Relaxed structures from a DFT study of Cl on N's site in free-standing monolayer h-BN

They can include metastable forms and reference structures, such as a clean host or a free molecule. Learned potentials proposed many of the starting structures, and made any amorphous part.

A slab (B144ClN143, charge +2), relaxed in r2SCAN+rVV10:
288
Lattice="29.9931 0 0 -14.9966 25.9748 0 0 0 16" pbc="T T F"
B 12.501 0.002 7.148
B 14.997 0.002 7.143
B 17.492 0.002 7.146
N 12.499 1.445 7.135
N 14.997 1.444 7.131
N 17.494 1.445 7.134
B 11.255 2.168 7.136
B 13.749 2.167 7.127
B 16.244 2.167 7.127
B 18.738 2.168 7.135
N 8.753 3.61 7.15
N 11.25 3.61 7.123
N 13.748 3.609 7.117
N 16.245 3.609 7.117
N 18.743 3.61 7.122
N 21.24 3.61 7.148
B 10.008 4.335 7.128
B 12.502 4.333 7.115
B 14.997 4.332 7.113
B 17.491 4.333 7.114
B 19.985 4.335 7.126
N 7.504 5.775 7.149
N 10.002 5.775 7.117
N 12.499 5.774 7.109
N 14.997 5.774 7.108
N 17.494 5.774 7.108
N 19.991 5.775 7.116
N 22.489 5.775 7.147
B 8.759 6.5 7.125
B 11.254 6.498 7.109
B 13.749 6.497 7.106
B 16.244 6.497 7.106
B 18.739 6.498 7.108
B 21.234 6.5 7.123
N 6.254 7.94 7.149
N 8.752 7.939 7.117
N 11.25 7.938 7.106
N 13.748 7.938 7.104
N 16.245 7.938 7.104
N 18.743 7.938 7.105
N 21.241 7.939 7.116
N 23.74 7.94 7.148
B 7.508 8.665 7.128
B 10.005 8.662 7.109
B 12.501 8.66 7.104
B 14.997 8.66 7.103
B 17.492 8.66 7.103
B 19.988 8.662 7.108
B 22.485 8.665 7.126
N 7.502 10.103 7.124
N 10 10.102 7.109
N 12.498 10.102 7.104
N 14.997 10.101 7.103
N 17.495 10.102 7.103
N 19.993 10.102 7.107
N 22.492 10.103 7.122
B 6.255 10.828 7.136
B 8.754 10.825 7.115
B 11.251 10.823 7.106
B 13.748 10.822 7.103
B 16.245 10.822 7.103
B 18.742 10.823 7.105
B 21.239 10.825 7.114
B 23.738 10.828 7.135
N -6.251 12.266 7.134
N 6.251 12.266 7.136
N 8.75 12.266 7.117
N 11.249 12.265 7.107
N 13.747 12.265 7.103
N 16.246 12.265 7.103
N 18.744 12.265 7.106
N 21.243 12.266 7.116
B -5.002 12.99 7.147
B 5.002 12.99 7.148
B 7.502 12.988 7.127
B 10 12.986 7.113
B 12.499 12.984 7.105
B 14.997 12.983 7.102
B 17.495 12.984 7.104
B 19.993 12.986 7.112
B 22.491 12.988 7.126
N -7.5 14.43 7.131
N -5 14.43 7.149
N 5 14.43 7.15
N 7.5 14.43 7.132
N 9.999 14.429 7.116
N 12.498 14.428 7.107
N 14.997 14.428 7.104
N 17.495 14.428 7.107
N 19.994 14.429 7.116
B 8.749 15.149 7.127
B 11.248 15.146 7.114
B 13.747 15.144 7.108
B 16.246 15.144 7.107
B 18.745 15.146 7.114
B 21.244 15.149 7.126
B -6.25 15.151 7.143
B 6.25 15.151 7.143
N -8.749 16.593 7.135
N -6.25 16.594 7.15
N 6.25 16.594 7.149
N 8.749 16.593 7.135
N 11.248 16.591 7.122
N 13.747 16.59 7.116
N 16.246 16.59 7.116
N 18.745 16.591 7.123
B -7.498 17.313 7.148
B 7.498 17.313 7.147
B 9.997 17.308 7.135
B 12.497 17.305 7.127
B 14.997 17.303 7.125
B 17.497 17.305 7.127
B 19.996 17.308 7.136
N -1.25 25.255 7.15
N 1.25 25.255 7.149
B 7.512 0.002 7.23
B 10.005 0.002 7.169
B 19.988 0.002 7.167
B 22.481 0.002 7.228
N 7.505 1.445 7.213
N 10.001 1.445 7.154
N 19.992 1.445 7.152
N 22.488 1.445 7.211
B 8.763 2.17 7.169
B 21.23 2.17 7.167
N 6.256 3.611 7.227
N 23.737 3.611 7.225
B 7.516 4.338 7.17
B 22.477 4.338 7.168
N 5.006 5.777 7.226
N 24.987 5.777 7.225
B 6.265 6.505 7.17
B 23.728 6.505 7.168
N -3.755 7.942 7.209
N 3.755 7.942 7.211
B -2.508 8.669 7.226
B 2.508 8.669 7.227
B 5.011 8.669 7.168
B 24.982 8.669 7.166
N -5.002 10.103 7.152
N -2.501 10.101 7.193
N 0 10.1 7.217
N 2.501 10.101 7.194
N 5.002 10.103 7.154
B -3.755 10.828 7.167
B -1.252 10.829 7.197
B 1.252 10.829 7.197
B 3.755 10.828 7.168
N -3.751 12.265 7.159
N -1.25 12.264 7.18
N 1.25 12.264 7.18
N 3.751 12.265 7.16
B -2.501 12.99 7.168
B 0 12.99 7.178
B 2.501 12.99 7.169
N -2.5 14.429 7.166
N 0 14.429 7.174
N 2.5 14.429 7.167
B -3.75 15.153 7.159
B -1.25 15.153 7.171
B 1.25 15.153 7.171
B 3.75 15.153 7.16
N -3.75 16.595 7.163
N -1.25 16.594 7.171
N 1.25 16.594 7.171
N 3.75 16.595 7.163
B -4.999 17.315 7.16
B -2.5 17.316 7.169
B 0 17.317 7.172
B 2.5 17.316 7.169
B 4.999 17.315 7.159
N -9.998 18.756 7.155
N -7.499 18.759 7.161
N -5 18.76 7.167
N -2.5 18.76 7.171
N 0 18.76 7.173
N 2.5 18.76 7.171
N 5 18.76 7.166
N 7.499 18.759 7.16
N 9.998 18.756 7.154
N 12.497 18.754 7.151
N 14.997 18.753 7.151
N 17.496 18.754 7.151
B -8.746 19.474 7.169
B -6.247 19.478 7.169
B -3.749 19.48 7.171
B -1.25 19.481 7.172
B 1.25 19.481 7.172
B 3.749 19.48 7.17
B 6.247 19.478 7.168
B 8.746 19.474 7.168
B 11.244 19.466 7.17
B 13.746 19.461 7.172
B 16.247 19.461 7.172
B 18.749 19.466 7.17
N -11.246 20.917 7.216
N -8.749 20.923 7.197
N -6.25 20.925 7.182
N -3.75 20.925 7.174
N -1.25 20.925 7.171
N 1.25 20.925 7.17
N 3.75 20.925 7.173
N 6.25 20.925 7.18
N 8.749 20.923 7.196
N 11.246 20.917 7.215
N 13.746 20.915 7.231
N 16.247 20.915 7.232
B -9.992 21.633 7.232
B -7.494 21.641 7.2
B -4.997 21.644 7.179
B -2.498 21.646 7.171
B 0 21.646 7.168
B 2.498 21.646 7.17
B 4.997 21.644 7.178
B 7.494 21.641 7.198
B 9.992 21.633 7.231
N -7.5 23.09 7.221
N -5 23.09 7.181
N -2.5 23.09 7.166
N 0 23.09 7.162
N 2.5 23.09 7.165
N 5 23.09 7.18
N 7.5 23.09 7.219
B -6.243 23.809 7.199
B -3.746 23.811 7.169
B -1.249 23.811 7.159
B 1.249 23.811 7.159
B 3.746 23.811 7.167
B 6.243 23.809 7.197
N -6.248 25.255 7.196
N -3.749 25.255 7.16
N 3.749 25.255 7.159
N 6.248 25.255 7.194
B 6.277 2.173 7.259
B 23.716 2.173 7.257
B 5.028 4.346 7.276
B 24.965 4.346 7.275
B 3.771 6.514 7.257
B 26.222 6.514 7.256
N -1.251 7.938 7.284
N 1.251 7.938 7.285
B 0 8.67 7.264
B 12.49 21.616 7.262
B 14.997 21.612 7.282
B 17.503 21.616 7.263
N -9.998 23.087 7.291
N 9.998 23.087 7.289
B -8.738 23.804 7.269
B 8.738 23.804 7.267
N -8.747 25.254 7.289
N 8.747 25.254 7.287
N 5.016 1.444 7.361
N 24.977 1.444 7.359
N 3.763 3.615 7.406
N 26.23 3.615 7.405
N -2.509 5.786 7.357
N 2.509 5.786 7.358
B -1.26 6.517 7.373
B 1.26 6.517 7.373
N -12.49 23.073 7.365
N 12.49 23.073 7.364
N 14.997 23.073 7.413
B -11.232 23.79 7.38
B 11.232 23.79 7.379
B -9.972 25.972 7.378
B 9.972 25.972 7.377
B 3.816 2.183 7.473
B 26.177 2.183 7.472
B 2.549 4.378 7.471
B 27.444 4.378 7.47
N 0 5.778 7.473
B 13.729 23.743 7.478
B 16.264 23.743 7.478
N -11.242 25.25 7.48
N 11.242 25.25 7.479
N 2.546 1.439 7.72
N 27.447 1.439 7.719
N -1.27 3.65 7.717
N 1.27 3.65 7.717
B 0 4.382 7.659
N -13.72 25.215 7.723
N 13.72 25.215 7.723
B -12.451 25.948 7.665
B 12.451 25.948 7.664
B 1.505 2.312 7.917
B 28.488 2.312 7.916
B 14.996 25.681 7.921
Cl 0 1.445 8.898

A slab (B81ClN80, charge +1, net moment 1 μB), relaxed in rev-vdW-DF2:
162
Lattice="22.5838 0 0 -11.2919 19.5581 0 0 0 16" pbc="T T F"
N 12.551 5.797 6.941
N 15.06 5.795 6.941
B 11.297 6.523 6.946
B 13.803 6.522 6.932
B 16.312 6.52 6.947
N 11.297 7.971 6.933
N 13.805 7.969 6.92
N 16.315 7.966 6.936
B -5.016 8.69 6.95
B 10.042 8.695 6.944
B 12.55 8.695 6.921
B 15.058 8.693 6.923
N -5.017 10.138 6.943
N 10.041 10.144 6.936
N 12.55 10.144 6.917
N 15.058 10.142 6.921
B -6.272 10.866 6.933
B 11.295 10.866 6.926
B 13.803 10.867 6.92
N -6.275 12.317 6.942
N 11.294 12.318 6.931
N 13.801 12.319 6.931
B -7.529 13.043 6.945
B 10.038 13.036 6.945
B 12.547 13.04 6.938
B 7.53 0.005 7.044
B 10.036 0.002 6.996
B 12.541 0.001 6.979
B 15.044 -0.001 6.984
N 12.545 1.45 6.975
N 15.052 1.448 6.978
N 17.557 1.444 7.005
N 10.038 1.451 6.997
B 8.788 2.178 7.019
B 11.292 2.176 6.981
B 13.796 2.175 6.97
B 16.297 2.174 6.984
B 18.79 2.175 7.027
N 8.788 3.626 7.013
N 11.295 3.624 6.972
N 13.803 3.623 6.958
N 16.314 3.62 6.973
N 18.828 3.613 7.016
B 12.548 4.349 6.956
B 15.054 4.348 6.956
B 17.562 4.347 6.985
B 7.539 4.353 7.043
B 10.043 4.351 6.984
N -2.497 5.777 7.044
N 7.535 5.799 7.026
N 10.043 5.798 6.971
N 17.572 5.789 6.972
B -3.76 6.513 6.995
B 6.285 6.526 7.046
B 8.791 6.524 6.987
N -3.758 7.958 6.977
N -1.249 7.954 7.035
N 6.279 7.971 7.018
N 8.788 7.971 6.97
B -2.506 8.686 6.993
B 0.003 8.688 7.046
B 5.026 8.695 7.027
B 7.535 8.695 6.985
N -2.508 10.133 6.975
N 0 10.134 7.011
N 2.51 10.137 7.021
N 5.021 10.141 7.004
N 7.532 10.143 6.97
B -3.763 10.863 6.956
B -1.255 10.862 6.985
B 1.255 10.862 7.007
B 3.765 10.863 7.004
B 6.276 10.864 6.982
B 8.786 10.865 6.951
N -3.766 12.313 6.956
N -1.257 12.31 6.972
N 1.252 12.31 6.987
N 3.762 12.311 6.988
N 6.273 12.313 6.974
N 8.784 12.316 6.95
B -5.02 13.04 6.954
B -2.512 13.037 6.964
B -0.003 13.036 6.977
B 2.507 13.035 6.985
B 5.016 13.034 6.98
B 7.527 13.033 6.964
N -7.534 14.498 6.97
N -5.025 14.492 6.97
N -2.514 14.487 6.969
N -0.004 14.485 6.972
N 2.505 14.484 6.978
N 5.015 14.484 6.979
N 7.525 14.485 6.971
N 10.037 14.491 6.96
N 12.545 14.496 6.961
B -8.786 15.218 6.985
B -6.277 15.218 6.986
B -3.767 15.214 6.979
B -1.259 15.211 6.973
B 1.25 15.209 6.975
B 3.758 15.207 6.98
B 6.267 15.203 6.98
B 8.777 15.2 6.974
B 11.291 15.209 6.972
N -8.792 16.68 7.032
N -6.283 16.672 7.024
N -3.77 16.665 7
N -1.26 16.661 6.98
N 1.25 16.659 6.976
N 3.758 16.657 6.982
N 6.266 16.655 6.99
N 8.775 16.656 6.996
N 11.289 16.673 7.004
B -10.042 17.39 7.044
B -5.02 17.39 7.033
B -2.512 17.387 6.997
B -0.005 17.385 6.979
B 2.502 17.382 6.979
B 5.007 17.379 6.989
B 7.512 17.37 7.002
B 10.024 17.359 7.018
N -2.513 18.837 7.009
N -0.004 18.834 6.983
N 2.504 18.833 6.98
N 5.01 18.83 6.993
N 7.513 18.825 7.019
B 8.745 19.536 7.044
B 6.252 19.552 7.006
B 5.026 0.009 7.14
N 20.061 1.428 7.062
N 7.531 1.453 7.05
B 6.286 2.182 7.098
B 21.229 2.19 7.102
N -1.22 3.589 7.131
N 6.283 3.628 7.096
B -2.507 4.34 7.055
B 5.039 4.358 7.148
N 5.028 5.8 7.101
B -1.246 6.512 7.079
B 3.778 6.526 7.107
N 1.258 7.961 7.087
N 3.769 7.968 7.062
B 2.515 8.692 7.057
B -7.53 17.396 7.066
N -5.023 18.841 7.072
N 10.012 18.833 7.058
N -10.048 18.88 7.123
B 11.257 19.463 7.098
N 5.025 1.457 7.158
N 0.01 5.778 7.174
N 2.52 5.797 7.169
B 1.266 6.521 7.153
N -7.537 18.851 7.162
B 2.523 0.021 7.276
B 3.796 2.19 7.282
N 3.781 3.632 7.259
B 0.025 4.347 7.284
B 2.54 4.365 7.288
N 2.535 1.461 7.482
N 1.279 3.636 7.488
B 1.416 2.265 7.84
Cl 0.212 1.566 9.083

A slab (B144ClN143, charge +1, net moment 1 μB), relaxed in r2SCAN+rVV10:
288
Lattice="29.9931 0 0 -14.9966 25.9748 0 0 0 16" pbc="T T F"
B 12.497 0.002 6.929
B 14.994 0.001 6.908
B 17.492 0 6.906
B 19.988 0 6.918
B 22.482 -0.002 6.942
N 12.497 1.445 6.924
N 14.996 1.444 6.906
N 17.495 1.444 6.905
N 19.993 1.443 6.92
N 22.49 1.442 6.945
B 11.251 2.168 6.939
B 13.748 2.167 6.911
B 16.245 2.166 6.903
B 18.741 2.166 6.912
B 21.237 2.166 6.932
N 11.251 3.61 6.931
N 13.749 3.609 6.907
N 16.248 3.609 6.902
N 18.747 3.608 6.911
N 21.246 3.607 6.933
B 10.006 4.334 6.948
B 12.502 4.332 6.915
B 14.998 4.331 6.902
B 17.496 4.331 6.905
B 19.993 4.331 6.921
B 22.491 4.33 6.949
N 10.003 5.775 6.936
N 12.501 5.775 6.909
N 15 5.774 6.9
N 17.498 5.773 6.904
N 19.998 5.772 6.92
N 22.498 5.77 6.948
B 11.254 6.498 6.917
B 13.751 6.497 6.902
B 16.248 6.496 6.901
B 18.746 6.495 6.911
B 21.245 6.494 6.932
N 8.754 7.94 6.936
N 11.252 7.939 6.91
N 13.751 7.939 6.9
N 16.249 7.938 6.9
N 18.749 7.937 6.909
N 21.248 7.935 6.928
B 7.506 8.663 6.947
B 10.004 8.662 6.917
B 12.502 8.661 6.902
B 15 8.661 6.899
B 17.498 8.66 6.903
B 19.997 8.659 6.916
B 22.496 8.657 6.939
N 7.502 10.103 6.93
N 10.002 10.104 6.909
N 12.501 10.104 6.9
N 15 10.103 6.899
N 17.499 10.102 6.904
N 19.998 10.101 6.914
N 22.498 10.098 6.933
B -6.247 10.819 6.942
B 6.253 10.825 6.938
B 8.753 10.825 6.914
B 11.252 10.825 6.902
B 13.75 10.825 6.899
B 16.249 10.824 6.902
B 18.748 10.824 6.909
B 21.247 10.822 6.922
N -6.247 12.262 6.935
N 3.75 12.263 6.945
N 6.25 12.265 6.923
N 8.751 12.267 6.907
N 11.25 12.268 6.9
N 13.75 12.268 6.9
N 16.249 12.268 6.904
N 18.748 12.267 6.911
N 21.247 12.265 6.921
B -7.497 12.986 6.927
B -4.998 12.984 6.939
B -2.499 12.983 6.949
B 2.5 12.985 6.945
B 5 12.986 6.927
B 7.501 12.987 6.911
B 10.001 12.988 6.902
B 12.5 12.988 6.901
B 14.999 12.988 6.904
B 17.498 12.989 6.91
B 19.997 12.988 6.917
N -7.499 14.43 6.929
N -5 14.427 6.933
N -2.501 14.425 6.936
N -0.001 14.425 6.935
N 2.498 14.426 6.927
N 4.999 14.428 6.915
N 7.499 14.43 6.905
N 9.999 14.431 6.902
N 12.499 14.432 6.905
N 14.998 14.433 6.911
N 17.497 14.433 6.917
N 19.995 14.432 6.923
B -3.75 15.15 6.933
B -1.251 15.149 6.931
B 1.248 15.149 6.926
B 3.748 15.149 6.917
B 6.248 15.15 6.907
B 8.749 15.15 6.903
B -8.748 15.153 6.93
B -6.25 15.151 6.933
B 11.249 15.151 6.905
B 13.748 15.152 6.912
B 16.247 15.153 6.919
B 18.746 15.153 6.926
N -8.751 16.598 6.941
N -6.252 16.596 6.937
N -3.752 16.593 6.93
N -1.252 16.592 6.923
N 1.247 16.591 6.916
N 3.747 16.592 6.909
N 6.247 16.593 6.905
N 8.748 16.594 6.906
N 11.248 16.595 6.912
N 13.748 16.597 6.922
N 16.246 16.599 6.932
N 18.744 16.599 6.939
B -10 17.32 6.949
B -7.501 17.319 6.945
B -5.001 17.317 6.936
B -2.502 17.315 6.926
B -0.003 17.314 6.917
B 2.497 17.314 6.91
B 4.996 17.313 6.906
B 7.496 17.313 6.906
B 9.997 17.312 6.913
B 12.497 17.314 6.923
B 14.997 17.316 6.935
B 17.495 17.318 6.945
N -5.004 18.761 6.942
N -2.504 18.759 6.925
N -0.004 18.758 6.913
N 2.496 18.757 6.906
N 4.996 18.757 6.905
N 7.496 18.757 6.91
N 9.996 18.757 6.921
N 12.497 18.76 6.936
B -3.753 19.481 6.936
B -1.253 19.48 6.918
B 1.246 19.479 6.908
B 3.745 19.478 6.905
B 6.244 19.477 6.908
B 8.744 19.475 6.919
B 11.244 19.473 6.934
N -3.754 20.926 6.941
N -1.254 20.924 6.918
N 1.246 20.923 6.907
N 3.746 20.922 6.905
N 6.245 20.922 6.912
N 8.744 20.92 6.928
N 11.244 20.921 6.948
B -2.503 21.646 6.93
B -0.004 21.645 6.911
B 2.495 21.644 6.905
B 4.993 21.643 6.909
B 7.491 21.64 6.923
B 9.99 21.635 6.943
N -2.504 23.09 6.931
N -0.004 23.089 6.91
N 2.496 23.088 6.905
N 4.995 23.087 6.912
N 7.493 23.086 6.93
B -3.751 23.812 6.949
B -1.253 23.811 6.919
B 1.246 23.81 6.906
B 3.743 23.809 6.908
B 6.24 23.807 6.923
B 8.736 23.803 6.947
N -3.752 25.256 6.948
N -1.252 25.254 6.916
N 1.247 25.253 6.905
N 3.746 25.253 6.909
N 6.243 25.252 6.926
B 7.502 0.006 7.04
B 9.999 0.003 6.971
N 7.502 1.449 7.036
N 9.999 1.446 6.965
N 24.986 1.438 6.985
B 8.756 2.17 6.993
B 23.73 2.165 6.965
B 26.213 2.165 7.019
N 8.754 3.612 6.98
N 23.747 3.605 6.967
N 26.253 3.597 7.02
B 7.511 4.337 7.011
B 24.99 4.329 6.991
N 7.506 5.777 6.99
N 25.001 5.764 6.991
B -3.745 6.486 7.017
B 6.262 6.501 7.011
B 8.758 6.499 6.952
B 23.745 6.492 6.965
N -3.742 7.923 7.002
N -1.243 7.921 7.049
N 3.756 7.937 7.033
N 6.255 7.94 6.979
N 23.749 7.931 6.959
B -4.996 8.652 6.973
B -2.495 8.65 7.012
B 0.005 8.654 7.048
B 2.507 8.659 7.037
B 5.008 8.662 6.991
N -4.995 10.093 6.959
N -2.496 10.089 6.987
N 0.003 10.092 7.009
N 2.502 10.096 6.998
N 5.003 10.101 6.964
B -3.747 10.817 6.965
B -1.248 10.817 6.986
B 1.252 10.82 6.99
B 3.753 10.822 6.969
N -3.748 12.258 6.95
N -1.249 12.258 6.962
N 1.25 12.26 6.962
B 0 12.983 6.953
N -10.003 18.767 6.968
N -7.504 18.764 6.959
N 14.996 18.764 6.952
N 17.493 18.767 6.966
B -11.251 19.486 6.98
B -8.752 19.486 6.974
B -6.252 19.483 6.957
B 13.746 19.477 6.952
B 16.245 19.482 6.97
N -11.256 20.937 7.008
N -8.756 20.933 6.996
N -6.255 20.929 6.97
N 13.746 20.928 6.971
N 16.243 20.934 6.995
B -5.002 21.648 6.96
B 12.49 21.632 6.968
B 14.994 21.642 6.996
B -12.502 21.653 7.022
B -10.002 21.653 7.018
B -7.502 21.65 6.993
N -7.505 23.096 7.014
N -5.004 23.092 6.968
N 9.99 23.083 6.956
N 12.488 23.084 6.988
N 14.992 23.102 7.024
B -6.25 23.814 6.995
B 11.231 23.794 6.98
B 13.732 23.783 7.023
N 8.739 25.25 6.955
N 11.232 25.244 6.996
N -6.251 25.258 7.001
B 9.975 25.968 6.979
B 12.458 25.952 7.033
N 27.48 1.421 7.054
B 6.264 2.174 7.086
B 28.64 2.182 7.101
N -1.213 3.573 7.137
N 6.258 3.614 7.073
B -2.497 4.321 7.066
B 5.021 4.342 7.127
N -2.486 5.751 7.062
N 5.009 5.777 7.072
B -1.24 6.485 7.092
B 1.262 6.496 7.148
B 3.765 6.502 7.084
N 1.255 7.929 7.08
N -12.508 23.111 7.067
N -10.008 23.103 7.054
B -13.752 23.816 7.069
B -11.25 23.823 7.096
B -8.749 23.817 7.053
N -13.758 25.302 7.14
N -8.752 25.262 7.083
N 13.72 25.252 7.056
B 14.96 25.876 7.104
B 5.007 0.01 7.151
N 5.007 1.452 7.159
N 0.012 5.754 7.18
N 2.511 5.774 7.157
N -11.257 25.273 7.183
B 2.514 0.024 7.294
B 3.784 2.183 7.286
N 3.768 3.619 7.252
B 0.028 4.329 7.292
B 2.533 4.351 7.285
N 2.528 1.459 7.499
N 1.277 3.625 7.498
B 1.42 2.264 7.863
Cl 0.222 1.572 9.101

A slab (B81ClN80), relaxed in rev-vdW-DF2:
162
Lattice="22.5838 0 0 -11.2919 19.5581 0 0 0 16" pbc="T T F"
N 15.056 1.443 6.736
N 17.567 1.435 6.701
N 20.08 1.413 6.709
B 18.832 2.149 6.718
B 16.316 2.163 6.722
N 16.329 3.611 6.732
N 18.854 3.588 6.744
B 15.073 4.34 6.748
B 17.594 4.324 6.741
N 15.074 5.79 6.75
B 16.333 6.507 6.75
B 15.071 8.692 6.749
N 15.063 10.145 6.746
N 12.556 10.152 6.749
B 13.809 10.879 6.745
N 8.787 12.326 6.747
N 11.296 12.333 6.736
N 13.8 12.333 6.744
B 7.528 13.043 6.746
B 10.04 13.056 6.732
B 12.547 13.065 6.739
N 7.524 14.491 6.718
N 10.037 14.509 6.715
N 12.539 14.521 6.743
B 6.263 15.204 6.721
B 8.777 15.221 6.706
B 11.287 15.248 6.728
N 3.75 16.653 6.745
N 6.257 16.651 6.697
N 8.772 16.669 6.689
N 11.28 16.707 6.734
B 5.003 17.376 6.713
B 7.508 17.372 6.682
B 10.022 17.408 6.709
N 5.002 18.825 6.705
N 7.498 18.816 6.67
N 10.009 18.857 6.704
B 6.252 19.548 6.688
B 8.738 19.533 6.684
B 3.752 19.553 6.734
B 10.031 0.002 6.846
B 12.539 -0.002 6.793
B 22.458 0.165 6.777
N 12.548 1.448 6.793
B 21.409 1.982 6.779
B 11.296 2.175 6.822
B 13.804 2.171 6.765
N 11.303 3.625 6.819
N 13.813 3.62 6.766
B -2.443 4.256 6.803
B 12.559 4.348 6.79
B 10.05 4.352 6.845
N -2.47 5.724 6.816
N 10.052 5.802 6.836
N 12.561 5.798 6.783
N 17.59 5.771 6.754
B -3.728 6.474 6.782
B 11.307 6.526 6.802
B 13.818 6.52 6.762
N -3.744 7.934 6.782
N -1.242 7.931 6.838
N 8.796 7.977 6.832
N 11.305 7.976 6.786
N 13.815 7.97 6.755
N 16.326 7.958 6.751
B -5 8.675 6.764
B -2.496 8.665 6.806
B 7.539 8.7 6.839
B 10.05 8.702 6.797
B 12.56 8.7 6.762
N -5.012 10.131 6.766
N -2.506 10.121 6.804
N -0.001 10.123 6.843
N 5.022 10.142 6.84
N 7.536 10.149 6.807
N 10.047 10.153 6.772
B -6.267 10.869 6.757
B -3.76 10.856 6.787
B -1.255 10.851 6.822
B 1.251 10.853 6.844
B 3.763 10.859 6.836
B 6.277 10.868 6.808
B 8.79 10.876 6.775
B 11.3 10.88 6.751
N -6.279 12.325 6.765
N -3.77 12.311 6.794
N -1.261 12.304 6.819
N 1.248 12.304 6.827
N 3.759 12.308 6.808
N 6.273 12.316 6.776
B -5.025 13.047 6.786
B -2.516 13.035 6.811
B -0.008 13.03 6.822
B 2.502 13.03 6.81
B 5.013 13.033 6.778
B -7.534 13.064 6.76
N -7.548 14.522 6.777
N -5.034 14.5 6.804
N -2.522 14.487 6.821
N -0.011 14.481 6.819
N 2.499 14.48 6.792
N 5.009 14.481 6.751
B -6.29 15.237 6.804
B -3.777 15.218 6.824
B -1.266 15.209 6.825
B 1.243 15.205 6.803
B 3.753 15.204 6.762
B -8.804 15.266 6.775
N -8.824 16.73 6.811
N -6.299 16.69 6.837
N -3.78 16.669 6.847
N -1.267 16.66 6.833
N 1.242 16.655 6.797
B -0.011 17.383 6.818
B 2.497 17.379 6.768
B -10.083 17.487 6.797
N -0.008 18.833 6.82
N 2.499 18.829 6.763
B 7.519 0.008 6.896
N 7.532 1.457 6.91
N 10.04 1.452 6.851
B 8.788 2.179 6.881
N -1.17 3.476 6.865
N 8.795 3.628 6.88
B 7.543 4.355 6.916
N 7.544 5.804 6.9
B -1.231 6.473 6.861
B 6.289 6.528 6.916
B 8.798 6.528 6.856
N 1.26 7.947 6.906
N 3.773 7.967 6.907
N 6.285 7.976 6.877
B 0.005 8.67 6.863
B 2.512 8.681 6.891
B 5.027 8.694 6.875
N 2.509 10.131 6.857
B -7.556 17.429 6.859
B -5.036 17.4 6.865
B -2.522 17.388 6.85
N -5.034 18.848 6.908
N -2.519 18.838 6.865
N -7.564 18.876 6.95
N -10.121 18.98 6.861
B 5.003 0.019 6.963
N 5.025 1.465 7.004
B 6.282 2.185 6.96
N 6.29 3.633 6.973
B 5.041 4.359 7.032
N 0.019 5.743 6.951
N 2.527 5.793 7.003
N 5.036 5.804 6.973
B 1.264 6.496 6.962
B 3.779 6.522 6.96
B 2.474 0.06 7.062
B 0.034 4.285 7.064
B 3.787 2.193 7.152
N 3.793 3.638 7.151
B 2.538 4.357 7.152
N 2.538 1.477 7.338
N 1.294 3.632 7.338
B 1.429 2.274 7.803
Cl 0.573 1.779 9.33
